Relaxed point defects in SiSe2 (P21/c)

Each is one defect in a periodic cell, named by the atoms that it adds and removes. Nearby atoms may have rearranged, and its site needn't be the most stable one. Unless it was free, the lattice is the bulk crystal's, which may come from another functional.

One Se vacancy (Se47Si24, charge +2), loosely relaxed in r2SCAN+rVV10:
71
Lattice="-7.3535 0 6.1317 4.2001 0 12.1188 0 16.9828 0" pbc="T T T"
Se -0.26 3.032 1.283
Se -0.221 7.639 1.528
Se -0.349 16.041 1.533
Se -0.299 11.552 1.566
Si -1.216 9.598 2.278
Si 0.09 7.464 3.744
Si -2.942 13.648 3.905
Se -0.762 0.869 4.53
Se -3.969 3.351 4.548
Se -0.902 9.323 4.542
Se -0.704 5.409 4.616
Se -4.008 7.302 4.552
Se -0.774 13.916 4.593
Se -3.838 15.641 4.605
Se -3.873 11.715 4.689
Si -4.887 5.334 5.204
Si -1.686 15.885 5.309
Si 1.179 5.782 5.708
Si -0.403 1.115 6.76
Si -6.734 0.913 6.875
Si -3.475 11.782 6.942
Se 1.789 1.37 7.4
Si -5.442 3.268 7.542
Se -4.483 5.262 7.537
Se -1.277 3.096 7.58
Se 2.043 5.147 7.603
Se 1.903 9.857 7.626
Se -1.343 16.186 7.554
Se -4.553 1.259 7.708
Se -1.267 7.607 7.661
Se -4.347 9.781 7.662
Se -1.311 11.548 7.657
Se -4.446 13.695 7.709
Se 1.848 13.753 7.671
Si 0.862 3.226 8.31
Si -2.196 9.582 8.397
Si -0.938 7.356 9.912
Si 2.262 13.646 9.919
Si -4.02 13.653 9.956
Se 1.308 3.195 10.542
Se 1.222 7.084 10.621
Se -1.883 9.295 10.648
Se -1.851 13.905 10.637
Se 1.414 15.658 10.634
Se -1.792 0.836 10.705
Se -1.839 5.374 10.662
Se 1.303 11.738 10.726
Se -4.9 15.652 10.659
Se -5.092 7.361 10.751
Se -4.975 11.743 10.761
Si 0.326 5.113 11.347
Si 3.559 15.788 11.364
Si -2.749 15.859 11.409
Si -1.47 1.021 12.954
Si -4.563 11.835 13.006
Si 1.736 11.803 12.969
Se 0.752 5.181 13.603
Se 0.68 1.272 13.735
Se -2.366 2.997 13.731
Se -2.323 7.714 13.706
Se 0.848 9.792 13.655
Se -2.39 11.604 13.689
Se -2.427 16.071 13.67
Se 0.806 13.718 13.78
Si -0.213 3.262 14.384
Si -3.291 9.657 14.458
Si -1.991 7.513 15.941
Se -2.851 5.511 16.683
Se -2.961 9.41 16.714
Se -2.766 0.728 16.757
Se -2.918 13.825 16.766

One Se vacancy (Se47Si24, charge -2), loosely relaxed in r2SCAN+rVV10:
71
Lattice="-7.3535 0 6.1317 4.2001 0 12.1188 0 16.9828 0" pbc="T T T"
Se -0.459 3.202 1.284
Se -0.184 7.581 1.475
Se -0.303 16.265 1.546
Se -0.212 11.492 1.583
Si -1.083 9.475 2.312
Si 0.179 7.149 3.749
Si -2.894 13.679 3.921
Se -0.866 5.302 4.449
Se -4.013 7.193 4.374
Se -4.029 3.228 4.476
Se -0.686 9.186 4.52
Se -0.735 0.905 4.607
Se -0.751 13.958 4.642
Se -3.815 15.65 4.607
Se -3.831 11.75 4.701
Si 1.417 4.487 4.8
Si -4.893 5.22 5.187
Si -1.665 15.952 5.355
Si -0.415 1.205 6.871
Si -6.716 1.286 6.969
Si -3.455 11.767 6.959
Se -4.501 5.403 7.364
Se 1.739 1.438 7.511
Se 1.722 5.363 7.623
Se -1.163 7.625 7.625
Se -4.35 9.776 7.621
Se 1.929 9.832 7.574
Se -1.399 16.222 7.591
Se -1.332 3.11 7.652
Se -1.303 11.521 7.658
Se -4.399 13.705 7.726
Se 1.9 13.754 7.724
Se -4.743 1.667 7.982
Si 0.884 3.491 8.287
Si -2.195 9.515 8.359
Si -5.781 3.772 8.498
Si -0.941 7.349 9.888
Si -4.003 13.668 9.981
Si 2.343 13.71 9.982
Se -5.069 6.765 10.523
Se 1.171 3.166 10.57
Se -1.864 5.384 10.592
Se -1.937 9.287 10.607
Se -1.837 0.843 10.681
Se -1.851 13.934 10.692
Se -4.921 15.64 10.672
Se 1.485 15.715 10.656
Se 1.154 7.16 10.751
Se -4.947 11.759 10.791
Se 1.395 11.787 10.775
Si 0.292 5.106 11.324
Si -2.78 15.899 11.431
Si 3.643 15.959 11.431
Si -1.521 1.089 12.933
Si -4.532 11.824 13.044
Si 1.833 11.769 13.031
Se 0.646 5.211 13.578
Se -2.336 7.684 13.597
Se 0.626 1.274 13.664
Se -2.419 3.053 13.651
Se 0.937 9.795 13.725
Se -2.368 11.579 13.713
Se -2.487 16.132 13.678
Se 0.906 13.72 13.784
Si -0.249 3.276 14.36
Si -3.263 9.583 14.417
Si -1.975 7.382 15.835
Se -2.858 5.415 16.546
Se -2.947 9.3 16.648
Se -2.667 0.84 16.808
Se -2.865 13.935 16.847

One Se vacancy (Se47Si24, charge +1, atomic moments summing to 0.5 μB), loosely relaxed in r2SCAN+rVV10:
71
Lattice="-7.3535 0 6.1317 4.2001 0 12.1188 0 16.9828 0" pbc="T T T"
Se -0.209 7.635 1.527
Se -0.303 11.54 1.547
Se -0.375 2.996 1.568
Se -0.377 16.036 1.567
Si -1.221 9.585 2.264
Si 0.092 7.474 3.745
Si -2.975 13.653 3.915
Se -3.75 3.357 4.446
Se -3.988 7.222 4.492
Se -0.926 9.33 4.527
Se -0.778 0.822 4.562
Se -0.694 5.428 4.627
Se -3.882 15.638 4.61
Se -3.903 11.716 4.698
Se -0.825 13.901 4.65
Si -4.826 5.221 5.286
Si -1.739 15.878 5.355
Si 1.19 5.813 5.706
Si -0.431 1.093 6.786
Si -3.482 11.783 6.945
Si -6.797 0.988 6.99
Si -5.556 3.377 7.197
Se 1.766 1.319 7.427
Se 2.1 5.09 7.55
Se -1.27 3.105 7.567
Se -4.454 5.316 7.577
Se -1.243 7.621 7.617
Se -4.338 9.771 7.648
Se 1.913 9.849 7.635
Se -1.31 11.552 7.64
Se -1.412 16.191 7.601
Se -4.627 1.358 7.685
Se -4.434 13.701 7.726
Se 1.865 13.75 7.681
Si 0.871 3.211 8.292
Si -2.184 9.581 8.374
Si -0.919 7.349 9.866
Si 2.259 13.664 9.937
Si -4.011 13.663 9.978
Se 1.333 3.199 10.515
Se -1.821 5.37 10.592
Se 1.243 7.092 10.551
Se -1.867 9.283 10.62
Se -1.828 0.866 10.719
Se 1.309 11.741 10.723
Se -1.853 13.923 10.678
Se -4.905 15.656 10.669
Se 1.381 15.653 10.652
Se -5.092 7.405 10.752
Se -4.96 11.746 10.779
Si 0.346 5.121 11.288
Si 3.528 15.84 11.412
Si -2.76 15.887 11.434
Si -1.458 1.052 12.964
Si -4.547 11.826 13.027
Si 1.729 11.795 12.967
Se 0.762 5.223 13.526
Se 0.842 9.782 13.643
Se 0.713 1.278 13.653
Se -2.335 7.67 13.684
Se -2.38 11.571 13.712
Se -2.431 16.105 13.69
Se -2.31 3.019 13.778
Se 0.8 13.711 13.781
Si -0.119 3.286 14.356
Si -3.279 9.608 14.464
Si -1.951 7.417 15.923
Se -2.79 5.421 16.684
Se -2.932 9.328 16.704
Se -2.856 0.796 16.842
Se -2.936 13.872 16.791

One Se vacancy (Se47Si24, charge -1, atomic moments summing to 0.5 μB), relaxed in r2SCAN+rVV10:
71
Lattice="-7.3535 0 6.1317 4.2001 0 12.1188 0 16.9828 0" pbc="T T T"
Se -0.451 3.164 1.488
Se -0.178 7.627 1.467
Se -0.213 11.534 1.566
Se -0.308 16.23 1.604
Si -1.098 9.533 2.281
Si 0.149 7.249 3.724
Si -2.922 13.661 3.924
Se -0.878 5.37 4.436
Se -4.025 7.161 4.45
Se -3.992 3.241 4.488
Se -0.727 9.238 4.505
Se -0.804 0.88 4.602
Se -0.775 13.939 4.646
Se -3.852 15.632 4.604
Se -3.847 11.722 4.694
Si 1.355 4.703 4.836
Si -4.921 5.189 5.234
Si -1.712 15.912 5.356
Si -0.474 1.139 6.851
Si -3.452 11.776 6.949
Si -6.716 1.248 7.078
Se 1.742 5.189 7.289
Se 1.711 1.353 7.442
Se -4.58 5.385 7.449
Se -1.353 3.079 7.631
Se -1.214 7.623 7.587
Se -4.348 9.787 7.631
Se 1.938 9.833 7.582
Se -1.294 11.528 7.649
Se -1.449 16.185 7.601
Se -4.396 13.704 7.734
Se 1.936 13.763 7.737
Se -4.729 1.638 8.105
Si 0.865 3.363 8.204
Si -2.192 9.535 8.354
Si -5.751 3.704 8.598
Si -0.943 7.338 9.838
Si -4.005 13.673 9.992
Si 2.368 13.742 9.995
Se 1.283 3.209 10.47
Se -5.082 6.864 10.532
Se -1.849 5.369 10.575
Se 1.203 7.102 10.575
Se -1.909 9.266 10.6
Se -1.82 0.845 10.689
Se 1.407 11.805 10.733
Se -1.854 13.937 10.711
Se -4.917 15.656 10.672
Se 1.517 15.76 10.662
Se -4.954 11.762 10.795
Si 0.319 5.105 11.27
Si -2.779 15.903 11.444
Si 3.659 15.974 11.472
Si -1.498 1.089 12.938
Si -4.52 11.827 13.045
Si 1.835 11.796 12.987
Se 0.678 5.216 13.526
Se 0.661 1.299 13.641
Se -2.32 7.665 13.628
Se -2.391 3.053 13.683
Se 0.938 9.812 13.673
Se -2.353 11.566 13.712
Se -2.48 16.151 13.694
Se 0.896 13.715 13.788
Si -0.218 3.288 14.361
Si -3.256 9.581 14.424
Si -1.977 7.377 15.87
Se -2.871 5.402 16.579
Se -2.942 9.298 16.661
Se -2.64 0.888 16.913
Se -2.836 13.969 16.863

One Si vacancy (Se48Si23, charge -4), relaxed in r2SCAN+rVV10:
71
Lattice="-7.3535 0 6.1317 4.2001 0 12.1188 0 16.9828 0" pbc="T T T"
Se -0.376 2.967 1.368
Se -0.124 7.656 1.546
Se -0.324 16.145 1.47
Se -0.29 11.556 1.561
Si -1.12 9.539 2.316
Si 0.197 7.312 3.819
Si -3.002 13.73 3.938
Se -3.995 7.248 4.379
Se -3.991 3.334 4.493
Se -0.745 5.4 4.522
Se -0.761 9.307 4.541
Se -0.74 0.854 4.617
Se -0.838 13.966 4.6
Se -3.9 11.755 4.714
Se -3.917 15.668 4.76
Si 1.472 4.958 5.187
Si -4.828 5.295 5.442
Si -1.732 15.944 5.402
Si -0.419 1.109 6.873
Si -6.557 1.244 6.911
Si -3.514 11.814 6.964
Se -4.426 0.943 7.306
Se -4.483 5.322 7.533
Se 1.638 5.3 7.51
Se -1.381 3.027 7.637
Se -1.208 7.683 7.588
Se -4.37 9.799 7.63
Se 1.902 9.821 7.591
Se -1.344 11.573 7.646
Se -1.276 16.1 7.625
Se 1.705 1.333 7.657
Se -4.445 13.743 7.748
Se 1.824 13.7 7.707
Si 0.8 3.351 8.283
Si -2.211 9.569 8.351
Si -0.915 7.388 9.838
Si -4.046 13.71 10.003
Si 2.272 13.662 9.97
Se 1.31 3.284 10.525
Se -1.808 5.419 10.546
Se -4.986 3.18 10.594
Se 1.218 7.217 10.61
Se -1.905 9.321 10.592
Se -1.79 0.851 10.677
Se -5.051 7.108 10.712
Se -1.89 13.92 10.706
Se 1.381 15.615 10.665
Se -4.913 15.694 10.692
Se 1.321 11.725 10.758
Se -5.003 11.779 10.775
Si 0.355 5.187 11.296
Si -2.754 15.933 11.435
Si 3.584 15.946 11.401
Si -1.464 1.144 12.939
Si -4.575 11.807 13.023
Si 1.741 11.786 13.014
Se 0.739 5.271 13.529
Se 0.699 1.36 13.614
Se -2.337 3.143 13.603
Se -2.36 7.659 13.621
Se 0.896 9.792 13.739
Se -2.4 11.548 13.657
Se -2.469 16.18 13.672
Se 0.775 13.695 13.796
Si -0.173 3.344 14.388
Si -3.28 9.565 14.418
Si -1.942 7.366 15.879
Se -2.932 9.328 16.637
Se -2.85 0.794 16.677
Se -2.821 5.466 16.686
Se -2.935 13.889 16.75

One Si vacancy (Se48Si23, charge -3, atomic moments summing to 0.6 μB), relaxed in r2SCAN+rVV10:
71
Lattice="-7.3535 0 6.1317 4.2001 0 12.1188 0 16.9828 0" pbc="T T T"
Se -0.034 3.109 1.223
Se -0.135 7.632 1.546
Se -0.311 16.315 1.455
Se -0.257 11.537 1.574
Si -1.12 9.53 2.311
Si 0.171 7.295 3.817
Si -2.942 13.715 3.903
Se -4.093 3.263 4.479
Se -0.756 5.379 4.543
Se -0.812 9.269 4.543
Se -0.698 0.867 4.615
Se -4.098 7.118 4.636
Se -0.778 13.956 4.568
Se -3.864 11.764 4.703
Se -3.854 15.644 4.721
Si 1.465 4.972 5.213
Si -5.089 5.133 5.4
Si -1.674 15.931 5.371
Si -6.37 1.202 6.799
Si -0.398 1.12 6.874
Si -3.504 11.83 6.956
Se -4.281 0.888 7.28
Se 1.628 5.333 7.526
Se -1.383 3.033 7.63
Se -5.014 4.888 7.565
Se -1.278 7.668 7.627
Se 1.941 9.817 7.591
Se -1.336 11.57 7.64
Se -1.212 16.084 7.595
Se 1.711 1.368 7.689
Se -4.39 9.838 7.651
Se 1.866 13.726 7.717
Se -4.431 13.759 7.738
Si 0.787 3.381 8.292
Si -2.236 9.592 8.373
Si -0.959 7.412 9.88
Si -4.028 13.703 9.992
Si 2.312 13.696 9.979
Se 1.233 3.304 10.548
Se -1.777 0.844 10.625
Se -4.975 3.181 10.649
Se -1.858 5.451 10.606
Se 1.18 7.23 10.638
Se -1.918 9.363 10.616
Se -5.062 7.1 10.685
Se -1.869 13.921 10.69
Se -4.905 15.685 10.681
Se 1.413 15.663 10.656
Se -4.966 11.775 10.794
Se 1.367 11.758 10.757
Si 0.307 5.215 11.335
Si -2.745 15.928 11.403
Si 3.6 15.996 11.38
Si -1.471 1.153 12.876
Si -4.544 11.819 13.045
Si 1.783 11.791 13.01
Se -2.372 3.143 13.539
Se 0.669 1.372 13.628
Se 0.724 5.279 13.576
Se -2.451 16.199 13.64
Se -2.261 7.707 13.668
Se 0.91 9.801 13.713
Se -2.378 11.582 13.718
Se 0.83 13.716 13.766
Si -0.238 3.352 14.366
Si -3.251 9.59 14.451
Si -1.984 7.365 15.932
Se -2.783 0.821 16.628
Se -2.977 5.435 16.551
Se -2.954 9.323 16.683
Se -2.904 13.936 16.803

One interstitial Se atom (Se49Si24, charge -2), relaxed in r2SCAN+rVV10:
73
Lattice="-7.3535 0 6.1317 4.2001 0 12.1188 0 16.9828 0" pbc="T T T"
Se -0.228 3.085 1.493
Se -0.301 7.361 1.465
Se -0.227 16.163 1.529
Si -0.91 9.554 1.924
Se -1.109 12.919 2.318
Si 0.111 7.387 3.685
Si -2.839 13.627 3.69
Se -0.717 9.398 4.269
Se -4.078 7.131 4.44
Se -3.891 3.214 4.474
Se -3.711 15.655 4.466
Se -0.757 5.45 4.603
Se -0.71 0.789 4.668
Se -3.836 11.752 4.712
Si -4.882 5.138 5.209
Si 1.417 5.203 5.221
Se -0.765 13.879 5.253
Si -1.703 15.842 5.509
Si -6.664 1.113 6.888
Si -0.446 1.145 6.878
Si -3.374 11.733 6.922
Se -6.977 10.935 6.967
Se 1.912 5.219 7.466
Se -4.475 5.255 7.461
Se 1.792 9.722 7.504
Se 1.74 1.322 7.561
Se -4.51 1.373 7.612
Se -1.255 3.178 7.575
Se -1.102 7.579 7.622
Se -4.191 9.715 7.692
Se -1.201 11.527 7.663
Se -4.351 13.656 7.728
Se 1.967 13.676 7.709
Se -1.513 16.34 7.752
Si -5.416 3.349 8.297
Si 0.91 3.324 8.255
Si -2.043 9.535 8.38
Si -0.827 7.327 9.86
Si -4.012 13.637 9.975
Si 2.388 13.656 9.97
Se 1.313 3.184 10.505
Se -5.011 3.274 10.546
Se -1.769 5.348 10.554
Se -5.061 7.143 10.558
Se 1.305 7.052 10.642
Se -1.721 9.258 10.636
Se -1.748 0.801 10.695
Se -5.002 11.732 10.75
Se -1.86 13.883 10.721
Se -4.902 15.638 10.669
Se 1.507 15.644 10.696
Se 1.415 11.814 10.824
Si 0.367 5.091 11.309
Si -2.768 15.858 11.422
Si 3.668 15.858 11.394
Si -1.478 1.05 12.935
Si -4.577 11.705 13
Si 1.407 12.101 13.127
Se -2.33 7.445 13.51
Se 0.691 1.243 13.643
Se 0.768 5.152 13.558
Se 1.041 9.859 13.614
Se -2.333 3.035 13.684
Se -2.442 11.295 13.664
Se -2.558 16.182 13.681
Se -0.142 13.574 13.849
Si -3.403 9.328 14.281
Si -0.162 3.235 14.355
Si -2.032 7.226 15.765
Se -3.092 9.069 16.516
Se -2.836 5.24 16.593
Se -2.782 13.921 16.748
Se -2.756 0.833 16.767

One interstitial Se atom (Se49Si24, charge -1, atomic moments summing to 0.6 μB), loosely relaxed in r2SCAN+rVV10:
73
Lattice="-7.3535 0 6.1317 4.2001 0 12.1188 0 16.9828 0" pbc="T T T"
Se 0.315 10.99 0.973
Se -0.226 3.06 1.49
Se -0.255 7.419 1.453
Se -0.213 16.134 1.516
Si -1.012 9.513 2.007
Se -1.101 12.843 2.047
Si 0.138 7.389 3.696
Si -2.812 13.606 3.772
Se -0.755 9.385 4.306
Se -3.896 3.213 4.481
Se -4.061 7.131 4.473
Se -3.762 15.62 4.518
Se -0.73 0.79 4.645
Se -0.754 5.457 4.569
Se -3.804 11.701 4.703
Se -0.791 13.9 5.1
Si -4.878 5.131 5.229
Si 1.419 5.203 5.212
Si -1.735 15.877 5.491
Si -6.655 1.096 6.886
Si -0.438 1.128 6.865
Si -3.35 11.726 6.926
Se 1.741 1.308 7.549
Se -4.483 5.249 7.481
Se 1.886 5.216 7.46
Se 1.818 9.745 7.543
Se -4.505 1.356 7.619
Se -1.264 3.151 7.562
Se -1.09 7.586 7.625
Se -1.181 11.526 7.646
Se -4.164 9.712 7.691
Se -4.334 13.646 7.717
Se 1.932 13.698 7.69
Se -1.472 16.284 7.731
Si 0.902 3.311 8.25
Si -5.417 3.332 8.302
Si -2.018 9.535 8.385
Si -0.813 7.333 9.871
Si -3.996 13.632 9.974
Si 2.351 13.667 9.95
Se 1.313 3.18 10.499
Se -5.012 3.271 10.552
Se -1.762 5.37 10.582
Se 1.321 7.058 10.638
Se -5.051 7.164 10.573
Se -1.719 9.272 10.639
Se -1.761 0.808 10.687
Se 1.359 11.779 10.728
Se -1.852 13.89 10.727
Se -4.901 15.626 10.653
Se 1.492 15.642 10.708
Se -4.964 11.721 10.763
Si 0.383 5.093 11.311
Si 3.665 15.849 11.384
Si -2.77 15.87 11.422
Si -1.472 1.059 12.931
Si -4.579 11.73 13.018
Si 1.317 12.059 13.006
Se 0.695 1.241 13.644
Se 0.782 5.151 13.56
Se -2.346 7.496 13.573
Se 0.977 9.846 13.596
Se -2.327 3.043 13.681
Se -2.44 11.365 13.714
Se -2.549 16.183 13.678
Se -0.047 13.618 13.876
Si -3.381 9.389 14.345
Si -0.156 3.237 14.359
Si -2.014 7.242 15.82
Se -2.838 5.26 16.618
Se -3.058 9.106 16.581
Se -2.812 13.901 16.708
Se -2.752 0.817 16.763

One interstitial Si atom (Se48Si25, charge +4), loosely relaxed in r2SCAN+rVV10:
73
Lattice="-7.3535 0 6.1317 4.2001 0 12.1188 0 16.9828 0" pbc="T T T"
Se -0.431 2.956 1.406
Se -0.339 16.013 1.402
Se -0.267 11.641 1.466
Se -0.198 7.723 1.554
Si -1.151 9.67 2.263
Si 0.093 7.505 3.8
Si -2.962 13.699 3.803
Se -0.686 0.667 4.346
Se -4.021 3.169 4.505
Se -0.826 9.473 4.519
Se -3.994 11.748 4.513
Se -0.762 13.821 4.458
Se -0.903 5.634 4.663
Se -4.045 7.086 4.686
Se -3.765 15.626 4.76
Si -4.976 5.088 5.313
Si -1.564 15.77 5.345
Si 1.225 5.363 5.393
Si 0.294 1.981 5.898
Si -3.57 11.688 6.694
Si -6.776 1 6.846
Se -1.183 3.203 7.114
Se -1.321 11.774 7.424
Se 1.75 1.368 7.512
Se -4.637 5.142 7.613
Se 1.844 5.308 7.583
Se 1.963 9.683 7.64
Se -4.377 9.823 7.629
Se 1.835 13.626 7.624
Se -1.08 15.878 7.616
Se -4.673 1.281 7.72
Se -1.228 7.847 7.666
Se -4.277 13.737 7.768
Si -1.967 13.925 8.237
Si -5.678 3.245 8.29
Si 0.818 3.38 8.273
Si -2.282 9.611 8.539
Si -0.901 7.494 9.939
Si 2.293 13.66 9.879
Si -4.234 13.527 10.164
Se 1.058 3.212 10.52
Se -1.896 5.533 10.549
Se 1.413 15.662 10.528
Se -1.829 0.89 10.553
Se -1.881 13.843 10.577
Se -4.97 15.608 10.631
Se -5.388 3.254 10.687
Se -5.101 7.184 10.666
Se 1.207 7.189 10.71
Se -1.902 9.455 10.729
Se 1.317 11.765 10.68
Se -5.042 11.576 10.816
Si 0.235 5.201 11.343
Si 3.577 15.856 11.267
Si -2.824 16.036 11.323
Si -1.473 1.081 12.858
Si 1.755 11.86 12.923
Si -4.557 11.673 13.114
Se -2.456 16.063 13.526
Se 0.65 1.245 13.63
Se -2.393 3.014 13.616
Se 0.684 5.19 13.584
Se -2.213 7.617 13.732
Se 0.887 9.89 13.672
Se -2.389 11.537 13.741
Se 0.791 13.801 13.701
Si -0.236 3.25 14.363
Si -3.209 9.507 14.492
Si -1.966 7.341 15.998
Se -2.886 13.896 16.622
Se -2.786 0.798 16.699
Se -2.916 5.373 16.691
Se -2.919 9.296 16.731

One interstitial Si atom (Se48Si25, charge +3, atomic moments summing to 0.6 μB), loosely relaxed in r2SCAN+rVV10:
73
Lattice="-7.3535 0 6.1317 4.2001 0 12.1188 0 16.9828 0" pbc="T T T"
Se -0.412 2.983 1.376
Se -0.309 16.011 1.42
Se -0.246 7.676 1.499
Se -0.253 11.616 1.51
Si -1.149 9.634 2.256
Si 0.109 7.462 3.733
Si -3.014 13.719 3.974
Se -0.654 0.734 4.278
Se -3.98 3.218 4.523
Se -0.792 9.406 4.499
Se -0.857 5.565 4.569
Se -4.072 7.134 4.632
Se -4.022 11.764 4.616
Se -3.839 15.762 4.639
Se -0.906 13.898 4.97
Si -4.968 5.133 5.291
Si 1.264 5.348 5.34
Si -1.707 16.032 5.428
Si 0.368 1.978 5.859
Si -6.779 1.006 6.837
Si -3.516 11.583 6.81
Se -1.092 3.179 7.122
Se 1.874 1.383 7.437
Se 1.891 5.312 7.528
Se -1.333 11.321 7.49
Se -4.614 5.166 7.589
Se 1.884 9.745 7.596
Se -4.667 1.293 7.682
Se -1.383 7.524 7.671
Se -4.477 9.736 7.653
Se -4.124 13.688 7.709
Se 1.701 13.69 7.673
Se -1.434 16.357 7.661
Si -1.611 14.076 7.928
Si -5.656 3.263 8.248
Si 0.929 3.36 8.251
Si -2.331 9.417 8.444
Si -1.014 7.314 9.928
Si 2.2 13.674 9.932
Si -4.04 13.588 10.052
Se 1.181 3.173 10.497
Se -1.759 13.956 10.496
Se -1.842 0.968 10.626
Se -5.335 3.247 10.638
Se 1.138 7.117 10.646
Se -5.082 7.173 10.61
Se -4.888 15.601 10.637
Se 1.35 15.685 10.61
Se -1.907 5.339 10.664
Se -1.958 9.283 10.665
Se -4.984 11.683 10.752
Se 1.272 11.771 10.759
Si 0.269 5.121 11.341
Si 3.532 15.855 11.294
Si -2.738 16.011 11.311
Si -1.458 1.093 12.906
Si 1.768 11.849 12.998
Si -4.646 11.75 13.058
Se -2.384 16.057 13.538
Se 0.688 1.271 13.631
Se 0.743 5.182 13.575
Se -2.353 3.028 13.701
Se -2.262 7.681 13.716
Se 0.883 9.872 13.698
Se -2.48 11.6 13.731
Se 0.901 13.811 13.837
Si -0.183 3.264 14.384
Si -3.294 9.564 14.469
Si -2.011 7.383 15.974
Se -2.965 13.895 16.627
Se -2.856 0.802 16.702
Se -2.913 5.391 16.676
Se -3.012 9.309 16.712

Se in place of one Si atom (Se49Si23, charge +2), loosely relaxed in r2SCAN+rVV10:
72
Lattice="-7.3535 0 6.1317 4.2001 0 12.1188 0 16.9828 0" pbc="T T T"
Se 0.016 1.122 1.078
Se -0.116 7.612 1.462
Se -0.087 11.499 1.47
Se -1.133 15.632 1.55
Si -1.06 9.567 2.228
Se -0.441 3.903 2.471
Si 0.29 7.453 3.675
Si -2.859 13.682 3.951
Se -0.585 5.32 4.419
Se -3.963 3.248 4.524
Se -0.763 9.284 4.483
Se -3.824 15.664 4.525
Se -0.66 0.797 4.585
Se -3.976 7.149 4.593
Se -3.874 11.76 4.576
Se -0.759 13.914 4.758
Si -4.891 5.178 5.301
Si 1.654 5.197 5.349
Si -1.706 15.916 5.374
Si -0.425 1.133 6.841
Si -3.444 11.802 6.853
Se -1.302 3.127 7.544
Se -4.311 9.79 7.507
Se 2.021 9.766 7.513
Se -1.28 11.551 7.532
Se 1.903 13.644 7.517
Se 1.723 1.338 7.608
Se -4.398 5.272 7.552
Se 1.788 5.3 7.594
Se -1.173 7.636 7.555
Se -1.545 16.276 7.617
Se -5.048 1.466 7.702
Se -4.376 13.729 7.651
Si 0.84 3.32 8.326
Si -2.166 9.574 8.269
Si -5.488 3.554 8.56
Si -0.883 7.415 9.82
Si 2.246 13.554 9.752
Si -3.991 13.654 9.915
Se 1.183 15.485 10.392
Se -1.816 5.456 10.542
Se -1.865 9.345 10.52
Se 1.244 3.277 10.574
Se 1.377 11.635 10.641
Se -4.91 11.695 10.644
Se -4.882 15.645 10.619
Se -1.791 0.837 10.709
Se -4.761 3.307 10.706
Se -4.975 7.206 10.683
Se 1.237 7.192 10.653
Se -1.851 13.89 10.669
Si 0.305 5.214 11.334
Si 3.212 15.679 11.362
Si -2.749 15.864 11.42
Si 1.989 11.749 12.828
Si -4.464 11.735 12.885
Si -1.503 1.079 12.961
Se 0.609 5.281 13.602
Se 0.986 9.871 13.642
Se -2.306 11.542 13.625
Se 0.654 1.377 13.673
Se -2.182 7.644 13.675
Se 1.196 13.834 13.683
Se -2.426 16.103 13.685
Se -2.443 3 13.794
Si -0.268 3.328 14.404
Si -3.183 9.567 14.399
Si -1.917 7.392 15.931
Se -2.84 5.426 16.702
Se -2.881 9.327 16.653
Se -2.985 13.891 16.689
Se -3.167 0.716 16.999

Se in place of one Si atom (Se49Si23, charge +1, atomic moments summing to 0.6 μB), loosely relaxed in r2SCAN+rVV10:
72
Lattice="-7.3535 0 6.1317 4.2001 0 12.1188 0 16.9828 0" pbc="T T T"
Se 0.231 1.174 0.861
Se -0.174 7.624 1.533
Se -0.221 11.525 1.512
Se -0.683 15.941 1.475
Se -0.38 3.689 2.11
Si -1.129 9.57 2.277
Si 0.192 7.425 3.766
Si -2.911 13.659 3.888
Se -3.943 3.267 4.483
Se -0.68 5.387 4.497
Se -0.805 9.319 4.532
Se -3.83 15.66 4.508
Se -0.722 0.847 4.563
Se -3.964 7.172 4.554
Se -3.883 11.741 4.645
Se -0.78 13.927 4.659
Si -4.85 5.202 5.295
Si 1.498 5.207 5.304
Si -1.711 15.913 5.322
Si -0.424 1.122 6.817
Si -3.469 11.797 6.906
Se -4.322 5.24 7.528
Se 1.727 1.326 7.577
Se -1.297 3.106 7.556
Se 1.769 5.285 7.561
Se -1.179 7.664 7.602
Se -4.342 9.791 7.58
Se 1.974 9.764 7.555
Se -1.307 11.561 7.598
Se 1.878 13.653 7.596
Se -1.491 16.23 7.572
Se -4.852 1.439 7.678
Se -4.403 13.725 7.708
Si 0.855 3.316 8.297
Si -2.192 9.582 8.335
Si -5.499 3.526 8.477
Si 2.236 13.542 9.839
Si -0.903 7.406 9.854
Si -4.001 13.66 9.963
Se 1.264 3.246 10.547
Se 1.303 15.525 10.514
Se -1.81 5.422 10.558
Se 1.234 7.17 10.635
Se -1.887 9.329 10.586
Se -1.783 0.839 10.684
Se -4.871 3.32 10.663
Se -5.029 7.196 10.682
Se 1.322 11.634 10.686
Se -4.926 11.71 10.701
Se -1.85 13.919 10.693
Se -4.901 15.647 10.679
Si 0.326 5.185 11.316
Si 3.409 15.708 11.318
Si -2.756 15.887 11.427
Si -1.463 1.096 12.929
Si -4.505 11.74 12.949
Si 1.826 11.764 12.918
Se 0.68 5.265 13.579
Se 0.693 1.348 13.653
Se -2.388 3.038 13.708
Se -2.252 7.625 13.708
Se 0.913 9.812 13.677
Se -2.344 11.533 13.658
Se 0.977 13.748 13.717
Se -2.412 16.141 13.686
Si -0.218 3.322 14.366
Si -3.226 9.561 14.433
Si -1.926 7.408 15.956
Se -2.959 0.68 16.746
Se -2.818 5.446 16.747
Se -2.895 9.343 16.683
Se -2.964 13.8 16.713
